Relaxed structures: P21/c Ag2SiS3(001) on F-43m BP(110)

2 cells of Ag2SiS3(001) on 6 of BP(110), with [1-10] along [001]; the film is strained by +2.9% and −3.0% in the plane and +0.1% along its normal. The learned potential PET-MAD placed the film on the substrate, for up to three pairs of terminations. DFT then relaxed up to 6 Å on each side of the interface, with the rest of the substrate held and the rest of the film rigid, and the same atoms of each slab alone.

The interface (32 Ag, 84 B, 84 P, 48 S and 16 Si atoms), relaxed in r2SCAN+rVV10:
264
Lattice="0 9.0539 0 -9.6031 0 0 0 0 57.6" pbc="T T F"
P -6.402 1.087 6.681
P -3.201 1.087 6.681
P 0.001 1.087 6.681
P -6.402 5.614 6.681
P -3.201 5.614 6.681
P 0.001 5.614 6.681
B -8.002 2.029 7.152
B -4.801 2.029 7.152
B -1.599 2.029 7.152
B -8.002 6.556 7.152
B -4.801 6.556 7.152
B -1.599 6.556 7.152
B -6.402 0.004 8.399
B -3.201 0.004 8.399
B 0 0.004 8.399
P -8.002 3.427 8.422
P -4.801 3.427 8.422
P -1.6 3.427 8.422
B -6.402 4.531 8.399
B -3.201 4.531 8.399
B 0 4.531 8.399
P -8.002 7.954 8.422
P -4.801 7.954 8.422
P -1.6 7.954 8.422
P -6.401 1.128 10.02
P -3.2 1.128 10.02
P 0.001 1.128 10.02
B -8.002 2.262 10.033
B -4.801 2.262 10.033
B -1.599 2.262 10.033
P -6.401 5.655 10.02
P -3.2 5.655 10.02
P 0.001 5.655 10.02
B -8.002 6.789 10.033
B -4.801 6.789 10.033
B -1.599 6.789 10.033
B -6.402 0 11.626
B -3.201 0 11.626
B 0 0 11.626
P -8.003 3.395 11.626
P -4.802 3.395 11.626
P -1.601 3.395 11.626
B -6.402 4.527 11.626
B -3.201 4.527 11.626
B 0 4.527 11.626
P -8.003 7.922 11.626
P -4.802 7.922 11.626
P -1.601 7.922 11.626
P -6.402 1.132 13.227
P -3.201 1.132 13.227
P 0 1.132 13.227
B -8.003 2.264 13.227
B -4.802 2.264 13.227
B -1.601 2.264 13.227
P -6.402 5.659 13.227
P -3.201 5.659 13.227
P 0 5.659 13.227
B -8.003 6.79 13.227
B -4.802 6.79 13.227
B -1.601 6.79 13.227
B -6.402 0 14.827
B -3.201 0 14.827
B 0 0 14.827
P -8.003 3.395 14.827
P -4.802 3.395 14.827
P -1.601 3.395 14.827
B -6.402 4.527 14.827
B -3.201 4.527 14.827
B 0 4.527 14.827
P -8.003 7.922 14.827
P -4.802 7.922 14.827
P -1.601 7.922 14.827
P -6.402 1.132 16.428
P -3.201 1.132 16.428
P 0 1.132 16.428
B -8.003 2.264 16.428
B -4.802 2.264 16.428
B -1.601 2.264 16.428
P -6.402 5.659 16.428
P -3.201 5.659 16.428
P 0 5.659 16.428
B -8.003 6.79 16.428
B -4.802 6.79 16.428
B -1.601 6.79 16.428
B -6.402 0 18.028
B -3.201 0 18.028
B 0 0 18.028
P -8.003 3.395 18.028
P -4.802 3.395 18.028
P -1.601 3.395 18.028
B -6.402 4.527 18.028
B -3.201 4.527 18.028
B 0 4.527 18.028
P -8.003 7.922 18.028
P -4.802 7.922 18.028
P -1.601 7.922 18.028
P -6.402 1.132 19.629
P -3.201 1.132 19.629
P 0 1.132 19.629
B -8.003 2.264 19.629
B -4.802 2.264 19.629
B -1.601 2.264 19.629
P -6.402 5.659 19.629
P -3.201 5.659 19.629
P 0 5.659 19.629
B -8.003 6.79 19.629
B -4.802 6.79 19.629
B -1.601 6.79 19.629
B -6.402 0 21.229
B -3.201 0 21.229
B 0 0 21.229
P -8.003 3.395 21.229
P -4.802 3.395 21.229
P -1.601 3.395 21.229
B -6.402 4.527 21.229
B -3.201 4.527 21.229
B 0 4.527 21.229
P -8.003 7.922 21.229
P -4.802 7.922 21.229
P -1.601 7.922 21.229
P -6.396 1.136 22.825
P -0.004 1.137 22.828
B -8.001 2.264 22.829
B -4.795 2.268 22.828
B -1.605 2.269 22.833
P -6.396 5.663 22.826
P -0.004 5.662 22.823
B -8.002 6.79 22.82
B -4.795 6.796 22.833
B -1.604 6.795 22.829
P -3.2 1.133 22.852
P -3.2 5.658 22.855
P -8.001 3.402 24.431
P -4.788 3.387 24.437
P -1.609 3.391 24.445
B -6.395 4.52 24.416
B -0.002 4.52 24.41
P -8.001 7.93 24.412
P -4.787 7.92 24.443
P -1.613 7.919 24.436
B -6.4 9.048 24.412
B 0 9.049 24.419
B -3.197 0.005 24.476
B -3.201 4.524 24.481
P -9.599 1.168 26.018
P -6.403 1.16 26.004
B -4.794 2.242 26.017
B -7.998 2.293 26.035
B -1.599 2.259 26.04
P -9.602 5.697 25.987
P -6.399 5.698 26.003
B -8.002 6.805 25.991
B -4.792 6.788 26.039
B -1.611 6.779 26.02
P -3.192 1.097 26.148
P -3.205 5.62 26.157
B -6.401 4.425 27.408
B -9.594 4.46 27.422
B -9.597 8.926 27.408
B -6.402 8.948 27.423
P -4.881 3.286 27.683
P -1.51 3.323 27.719
P -8.002 3.415 27.727
P -4.85 7.844 27.708
P -1.556 7.831 27.68
P -7.998 7.897 27.65
B -3.2 4.341 27.77
B -3.199 8.922 27.808
Ag -6.107 1.544 29.143
Ag -0.532 6.081 29.144
Ag -0.348 1.606 29.215
Ag -5.715 6.062 29.234
S -3.174 0.923 29.517
S -3.409 4.629 29.871
S -8.046 0.245 30.195
S -7.956 5.638 30.205
S -1.448 7.38 31.339
Si -3.088 8.814 31.302
S -6.289 2.866 31.524
Si -3.112 6.008 31.478
S -4.749 7.436 31.499
S -9.589 2.906 31.79
Si -7.925 4.284 31.8
Si -7.951 1.496 31.887
Ag -8.02 7.375 32.254
Ag -4.222 2.93 32.969
S -2.899 0.843 33.085
S -2.942 5.023 33.321
S -7.777 0.389 33.635
S -7.769 5.244 33.631
Ag -5.329 0.69 34.48
Ag -0.607 0.769 34.461
Ag -0.527 5.217 34.48
Ag -5.408 5.296 34.461
S -5.659 3.016 35.651
S -0.393 3.01 35.708
S -5.195 7.537 35.708
S -0.857 7.543 35.651
Ag -7.82 1.824 36.123
Ag -3.018 6.351 36.123
S -3.023 1.171 37.132
S -7.824 5.698 37.132
Si -4.498 2.746 37.384
Si -1.567 2.769 37.427
Si -9.3 7.273 37.384
Si -6.369 7.296 37.427
S -3.043 4.345 37.673
S -7.845 8.872 37.673
Ag -7.848 3.701 38.689
Ag -3.046 8.228 38.689
S -5.674 2.509 39.102
S -0.873 7.036 39.102
S -0.406 2.505 39.159
S -5.208 7.032 39.159
Ag -0.658 0.224 40.35
Ag -5.542 0.301 40.331
Ag -5.46 4.751 40.35
Ag -0.74 4.828 40.331
S -7.92 0.061 41.449
S -3.138 0.571 41.378
S -3.119 4.588 41.449
S -7.94 5.098 41.378
Ag -1.697 2.566 41.972
Ag -6.498 7.093 41.972
S -6.04 2.602 42.893
S -1.239 7.129 42.893
Si -7.641 1.161 43.199
Si -7.674 4.024 43.154
Si -2.84 5.688 43.199
Si -2.873 8.551 43.154
S -9.276 2.582 43.462
S -4.474 7.109 43.462
Ag -4.02 2.615 44.389
Ag -8.822 7.142 44.389
S -2.594 0.593 44.906
S -7.396 5.12 44.906
S -7.376 0.085 44.974
S -2.574 4.612 44.974
Ag -4.973 0.354 46.025
Ag -0.251 0.434 46.006
Ag -0.172 4.881 46.025
Ag -5.053 4.961 46.006
S -5.309 2.68 47.201
S -0.508 7.207 47.201
S -0.081 2.685 47.284
S -4.883 7.212 47.284
Ag -7.491 1.506 47.494
Ag -2.69 6.033 47.494
S -2.688 0.876 48.742
S -7.49 5.403 48.742
Si -4.166 2.444 48.956
Si -1.246 2.485 49.025
Si -8.967 6.971 48.956
Si -6.048 7.012 49.025
S -2.722 4.072 49.135
S -7.523 8.599 49.135
Ag -7.54 3.096 50.03
Ag -2.738 7.623 50.03
S -5.291 2.211 50.715
S -0.489 6.738 50.715
Ag -0.28 0.069 50.942
S -0.208 2.446 50.851
Ag -5.081 4.596 50.942
S -5.01 6.973 50.851

The strained slab of P21/c Ag2SiS3(001) alone (32 Ag, 48 S and 16 Si atoms), relaxed in r2SCAN+rVV10:
96
Lattice="0 9.0539 0 -9.6031 0 0 0 0 34.56" pbc="T T F"
Ag -5.733 0.694 6.605
Ag -0.932 5.224 6.605
S -3.344 0.803 6.7
S -8.146 5.332 6.7
S -8.139 0.398 6.86
S -3.338 4.927 6.86
Ag -2.213 2.82 7.7
Ag -7.013 7.346 7.704
S -6.336 2.968 8.39
S -1.534 7.495 8.394
Si -7.995 4.372 8.547
Si -3.193 8.899 8.549
Si -7.929 1.488 8.633
Si -3.127 6.015 8.635
S -9.567 2.892 8.894
S -4.764 7.42 8.898
Ag -4.375 2.994 9.915
Ag -9.174 7.52 9.918
S -2.944 0.959 10.31
S -7.746 5.484 10.31
S -7.689 0.433 10.434
S -2.887 4.959 10.434
Ag -0.595 0.793 11.445
Ag -5.396 5.32 11.445
Ag -5.317 0.714 11.464
Ag -0.515 5.24 11.464
S -5.647 3.04 12.635
S -0.845 7.567 12.635
S -0.382 3.034 12.691
S -5.183 7.561 12.691
Ag -7.808 1.848 13.107
Ag -3.006 6.375 13.107
S -3.011 1.195 14.116
S -7.812 5.722 14.116
Si -4.487 2.77 14.368
Si -1.555 2.793 14.411
Si -9.288 7.297 14.368
Si -6.357 7.32 14.411
S -3.031 4.369 14.657
S -7.833 8.896 14.657
Ag -7.836 3.725 15.673
Ag -3.034 8.252 15.673
S -5.662 2.533 16.086
S -0.394 2.529 16.143
S -5.196 7.056 16.143
S -0.861 7.06 16.086
Ag -0.646 0.248 17.334
Ag -5.53 0.325 17.315
Ag -5.448 4.775 17.334
Ag -0.728 4.852 17.315
S -7.908 0.085 18.433
S -3.126 0.595 18.362
S -3.107 4.612 18.433
S -7.928 5.122 18.362
Ag -1.685 2.59 18.956
Ag -6.486 7.117 18.956
S -6.028 2.626 19.877
S -1.227 7.153 19.877
Si -7.662 4.048 20.138
Si -2.861 8.575 20.138
Si -7.629 1.185 20.183
Si -2.828 5.712 20.183
S -9.264 2.606 20.446
S -4.462 7.133 20.446
Ag -4.008 2.639 21.373
Ag -8.809 7.166 21.373
S -2.582 0.617 21.89
S -7.384 5.144 21.89
S -7.364 0.109 21.958
S -2.562 4.636 21.958
Ag -4.961 0.378 23.009
Ag -0.239 0.458 22.99
Ag -0.16 4.905 23.009
Ag -5.041 4.985 22.99
S -5.298 2.704 24.185
S -0.496 7.231 24.185
S -0.069 2.709 24.268
S -4.87 7.236 24.268
Ag -7.479 1.53 24.478
Ag -2.678 6.057 24.478
S -2.676 0.9 25.726
S -7.478 5.427 25.726
Si -4.154 2.468 25.939
Si -8.955 6.995 25.939
Si -1.234 2.509 26.009
Si -6.035 7.036 26.009
S -2.71 4.096 26.119
S -7.511 8.623 26.119
Ag -7.528 3.12 27.014
Ag -2.726 7.647 27.014
S -5.279 2.235 27.699
S -0.477 6.762 27.699
S -0.196 2.47 27.835
S -4.998 6.997 27.835
Ag -0.268 0.093 27.926
Ag -5.069 4.62 27.926

The interface (32 Ag, 84 B, 84 P, 48 S and 16 Si atoms), relaxed in r2SCAN+rVV10:
264
Lattice="0 9.0539 0 -9.6031 0 0 0 0 57.6" pbc="T T F"
P -6.402 1.087 6.672
P -3.201 1.087 6.672
P 0.001 1.087 6.672
P -6.402 5.614 6.672
P -3.201 5.614 6.672
P 0.001 5.614 6.672
B -8.002 2.029 7.143
B -4.801 2.029 7.143
B -1.599 2.029 7.143
B -8.002 6.556 7.143
B -4.801 6.556 7.143
B -1.599 6.556 7.143
B -6.402 0.004 8.391
B -3.201 0.004 8.391
B 0 0.004 8.391
P -8.002 3.427 8.413
P -4.801 3.427 8.413
P -1.6 3.427 8.413
B -6.402 4.531 8.391
B -3.201 4.531 8.391
B 0 4.531 8.391
P -8.002 7.954 8.413
P -4.801 7.954 8.413
P -1.6 7.954 8.413
P -6.401 1.128 10.011
P -3.2 1.128 10.011
P 0.001 1.128 10.011
B -8.002 2.262 10.024
B -4.801 2.262 10.024
B -1.599 2.262 10.024
P -6.401 5.655 10.011
P -3.2 5.655 10.011
P 0.001 5.655 10.011
B -8.002 6.789 10.024
B -4.801 6.789 10.024
B -1.599 6.789 10.024
B -6.402 0 11.617
B -3.201 0 11.617
B 0 0 11.617
P -8.003 3.395 11.617
P -4.802 3.395 11.617
P -1.601 3.395 11.617
B -6.402 4.527 11.617
B -3.201 4.527 11.617
B 0 4.527 11.617
P -8.003 7.922 11.617
P -4.802 7.922 11.617
P -1.601 7.922 11.617
P -6.402 1.132 13.218
P -3.201 1.132 13.218
P 0 1.132 13.218
B -8.003 2.264 13.218
B -4.802 2.264 13.218
B -1.601 2.264 13.218
P -6.402 5.659 13.218
P -3.201 5.659 13.218
P 0 5.659 13.218
B -8.003 6.79 13.218
B -4.802 6.79 13.218
B -1.601 6.79 13.218
B -6.402 0 14.818
B -3.201 0 14.818
B 0 0 14.818
P -8.003 3.395 14.818
P -4.802 3.395 14.818
P -1.601 3.395 14.818
B -6.402 4.527 14.818
B -3.201 4.527 14.818
B 0 4.527 14.818
P -8.003 7.922 14.818
P -4.802 7.922 14.818
P -1.601 7.922 14.818
P -6.402 1.132 16.419
P -3.201 1.132 16.419
P 0 1.132 16.419
B -8.003 2.264 16.419
B -4.802 2.264 16.419
B -1.601 2.264 16.419
P -6.402 5.659 16.419
P -3.201 5.659 16.419
P 0 5.659 16.419
B -8.003 6.79 16.419
B -4.802 6.79 16.419
B -1.601 6.79 16.419
B -6.402 0 18.019
B -3.201 0 18.019
B 0 0 18.019
P -8.003 3.395 18.019
P -4.802 3.395 18.019
P -1.601 3.395 18.019
B -6.402 4.527 18.019
B -3.201 4.527 18.019
B 0 4.527 18.019
P -8.003 7.922 18.019
P -4.802 7.922 18.019
P -1.601 7.922 18.019
P -6.402 1.132 19.62
P -3.201 1.132 19.62
P 0 1.132 19.62
B -8.003 2.264 19.62
B -4.802 2.264 19.62
B -1.601 2.264 19.62
P -6.402 5.659 19.62
P -3.201 5.659 19.62
P 0 5.659 19.62
B -8.003 6.79 19.62
B -4.802 6.79 19.62
B -1.601 6.79 19.62
B -6.402 0 21.22
B -3.201 0 21.22
B 0 0 21.22
P -8.003 3.395 21.22
P -4.802 3.395 21.22
P -1.601 3.395 21.22
B -6.402 4.527 21.22
B -3.201 4.527 21.22
B 0 4.527 21.22
P -8.003 7.922 21.22
P -4.802 7.922 21.22
P -1.601 7.922 21.22
P -6.407 1.135 22.813
P -3.196 1.136 22.818
P 0 1.13 22.847
B -8.008 2.268 22.82
B -4.802 2.263 22.811
B -1.594 2.269 22.825
P -6.406 5.665 22.82
P -3.196 5.664 22.817
P 0 5.659 22.843
B -8.009 6.795 22.823
B -4.801 6.792 22.822
B -1.595 6.794 22.819
P -8.017 3.393 24.425
P -4.8 3.404 24.401
P -1.587 3.393 24.436
B -6.404 4.523 24.41
B -3.199 4.522 24.404
P -8.013 7.917 24.435
P -4.801 7.929 24.425
P -1.589 7.912 24.428
B -6.406 9.046 24.399
B -3.195 9.046 24.409
B -9.601 4.532 24.469
B -0.002 9.05 24.473
P -6.403 1.171 25.972
P -3.198 1.172 25.994
B -8.017 2.251 26.006
B -4.802 2.279 25.978
B -1.592 2.261 26.032
P -6.398 5.695 26.011
P -3.204 5.687 25.997
B -8.002 6.785 26.031
B -4.798 6.822 26.032
B -1.594 6.767 26.008
P -0.007 1.091 26.148
P -9.594 5.624 26.142
B -6.397 4.39 27.392
B -3.203 4.42 27.416
B -6.394 8.991 27.409
B -3.2 8.955 27.399
P -4.798 3.365 27.642
P -7.959 3.297 27.668
P -1.652 3.315 27.704
P -1.682 7.811 27.671
P -7.913 7.852 27.709
P -4.801 7.952 27.724
B 0 4.391 27.803
B -0.002 8.868 27.762
Ag -6.898 1.535 29.109
Ag -2.915 6.082 29.132
Ag -2.534 1.553 29.242
Ag -6.757 6.152 29.208
S -9.572 5.44 29.523
S -0.238 0.094 29.844
S -4.861 4.797 30.166
S -4.752 1.177 30.261
S -7.842 2.819 31.274
Si -9.484 4.268 31.301
Si -9.513 1.439 31.466
S -1.528 2.888 31.519
S -3.077 7.42 31.529
S -6.36 7.47 31.822
Si -4.7 8.855 31.822
Si -4.736 6.035 31.857
Ag -5.566 2.894 32.562
Ag -0.994 7.383 32.95
S -9.232 5.337 33.085
S -9.322 0.458 33.3
S -4.505 0.824 33.634
S -4.527 4.948 33.602
Ag -6.968 0.492 34.456
Ag -2.087 0.571 34.474
Ag -2.166 5.019 34.456
Ag -6.888 5.098 34.474
S -7.218 2.771 35.646
S -2.417 7.298 35.646
S -1.953 2.777 35.702
S -6.755 7.304 35.702
Ag -9.379 3.963 36.118
Ag -4.578 8.49 36.118
S -9.384 0.09 37.126
S -4.582 4.617 37.126
Si -6.058 3.042 37.379
Si -3.127 3.018 37.421
Si -7.928 7.545 37.421
Si -1.256 7.568 37.379
S -4.603 1.442 37.667
S -9.404 5.969 37.667
Ag -9.407 2.086 38.684
Ag -4.606 6.613 38.684
S -7.234 3.279 39.096
S -2.433 7.806 39.096
S -1.966 3.283 39.154
S -6.767 7.81 39.154
Ag -7.019 1.037 40.344
Ag -2.3 0.96 40.325
Ag -7.101 5.487 40.325
Ag -2.218 5.564 40.344
S -9.499 0.689 41.373
S -4.678 1.199 41.444
S -4.698 5.216 41.373
S -9.48 5.726 41.444
Ag -3.256 3.222 41.966
Ag -8.058 7.749 41.966
S -7.6 3.185 42.888
S -2.798 7.712 42.888
Si -9.234 1.764 43.148
Si -4.432 6.29 43.148
Si -4.4 0.1 43.194
Si -9.201 4.627 43.194
S -1.232 3.206 43.457
S -6.034 7.733 43.457
Ag -5.58 3.172 44.384
Ag -0.778 7.699 44.384
S -8.955 0.667 44.901
S -4.154 5.194 44.901
S -4.134 1.176 44.968
S -8.935 5.703 44.968
Ag -6.612 0.827 46.001
Ag -1.731 0.906 46.019
Ag -6.533 5.433 46.019
Ag -1.811 5.354 46.001
S -6.856 3.092 47.238
S -1.634 3.114 47.239
S -6.436 7.641 47.239
S -2.054 7.619 47.238
Ag -9.04 4.271 47.488
Ag -4.239 8.798 47.488
S -9.062 0.379 48.746
S -4.261 4.906 48.746
Si -5.697 3.292 48.988
Si -2.779 3.342 48.99
Si -0.895 7.819 48.988
Si -7.58 7.869 48.99
S -4.226 1.708 49.124
S -9.028 6.235 49.124
Ag -9.055 2.688 50.03
Ag -4.253 7.215 50.03
S -6.768 3.321 50.793
S -1.692 3.56 50.777
S -1.967 7.848 50.793
S -6.494 8.087 50.777
Ag -1.879 1.169 50.943
Ag -6.68 5.696 50.943

The strained slab of P21/c Ag2SiS3(001) alone (32 Ag, 48 S and 16 Si atoms), relaxed in r2SCAN+rVV10:
96
Lattice="0 9.0539 0 -9.6031 0 0 0 0 34.56" pbc="T T F"
Ag -7.289 0.651 6.593
Ag -2.487 5.175 6.593
S -0.1 0.369 6.782
S -4.905 0.767 6.764
S -4.902 4.892 6.782
S -0.104 5.293 6.765
Ag -3.779 2.802 7.69
Ag -8.584 7.331 7.687
S -7.91 2.891 8.401
S -3.109 7.418 8.397
Si -9.509 1.405 8.589
Si -9.564 4.291 8.592
Si -4.708 5.931 8.587
Si -4.763 8.817 8.59
S -1.539 2.817 8.89
S -6.342 7.343 8.886
Ag -5.944 2.868 9.92
Ag -1.145 7.395 9.916
S -9.287 0.341 10.377
S -4.508 0.858 10.37
S -4.486 4.871 10.377
S -9.309 5.387 10.371
Ag -6.974 0.538 11.451
Ag -2.093 0.617 11.469
Ag -6.894 5.144 11.469
Ag -2.172 5.065 11.451
S -7.224 2.818 12.641
S -2.423 7.345 12.641
S -1.959 2.823 12.697
S -6.76 7.35 12.697
Ag -9.385 4.01 13.113
Ag -4.583 8.536 13.113
S -9.39 0.136 14.121
S -4.588 4.663 14.121
Si -6.064 3.088 14.374
Si -3.133 3.064 14.417
Si -7.934 7.591 14.417
Si -1.262 7.615 14.374
S -4.609 1.489 14.662
S -9.41 6.015 14.662
Ag -9.413 2.132 15.679
Ag -4.612 6.659 15.679
S -7.24 3.325 16.091
S -1.971 3.329 16.149
S -6.773 7.856 16.149
S -2.438 7.852 16.091
Ag -2.306 1.006 17.32
Ag -7.025 1.083 17.339
Ag -7.107 5.533 17.32
Ag -2.224 5.61 17.339
S -9.505 0.735 18.368
S -4.684 1.246 18.439
S -4.704 5.262 18.368
S -9.486 5.772 18.439
Ag -3.262 3.268 18.962
Ag -8.064 7.795 18.962
S -7.606 3.232 19.883
S -2.804 7.758 19.883
Si -9.24 1.81 20.144
Si -4.438 6.337 20.144
Si -4.405 0.146 20.189
Si -9.207 4.673 20.189
S -1.238 3.252 20.452
S -6.04 7.779 20.452
Ag -5.585 3.218 21.379
Ag -0.784 7.745 21.379
S -8.961 0.714 21.896
S -4.16 5.24 21.896
S -4.139 1.222 21.964
S -8.941 5.749 21.964
Ag -6.618 0.873 22.996
Ag -1.737 0.952 23.014
Ag -1.816 5.4 22.996
Ag -6.539 5.479 23.014
S -6.862 3.138 24.233
S -1.64 3.16 24.235
S -6.442 7.687 24.235
S -2.06 7.665 24.233
Ag -9.046 4.318 24.484
Ag -4.245 8.845 24.484
S -9.068 0.425 25.741
S -4.266 4.952 25.741
Si -5.702 3.338 25.983
Si -2.785 3.389 25.985
Si -7.586 7.915 25.985
Si -0.901 7.865 25.983
S -4.232 1.754 26.119
S -9.034 6.281 26.119
Ag -9.06 2.734 27.025
Ag -4.259 7.261 27.025
S -6.774 3.367 27.788
S -1.698 3.607 27.772
S -1.972 7.894 27.788
S -6.5 8.134 27.772
Ag -1.885 1.215 27.938
Ag -6.686 5.742 27.938
